Relaxed structures from a DFT study of gaseous BiI; name: bismuth monoiodide

They can include metastable forms and fragments. An ion may have rearranged or come apart. Learned potentials proposed many of the starting structures.

The neutral form of BiI (1 Bi and 1 I atoms, triplet), relaxed in ωB97X-D3(BJ):
2
pbc="F F F"
Bi 1.265 0.334 -0.36
I -1.265 -0.334 0.36

The cation of BiI (1 Bi and 1 I atoms, charge +1, doublet), relaxed in ωB97X-D3(BJ):
2
pbc="F F F"
Bi 1.221 0.302 -0.338
I -1.221 -0.302 0.338

The anion of BiI (1 Bi and 1 I atoms, charge -1, doublet), relaxed in ωB97X-D3(BJ):
2
pbc="F F F"
Bi 1.332 0.329 -0.369
I -1.332 -0.329 0.369
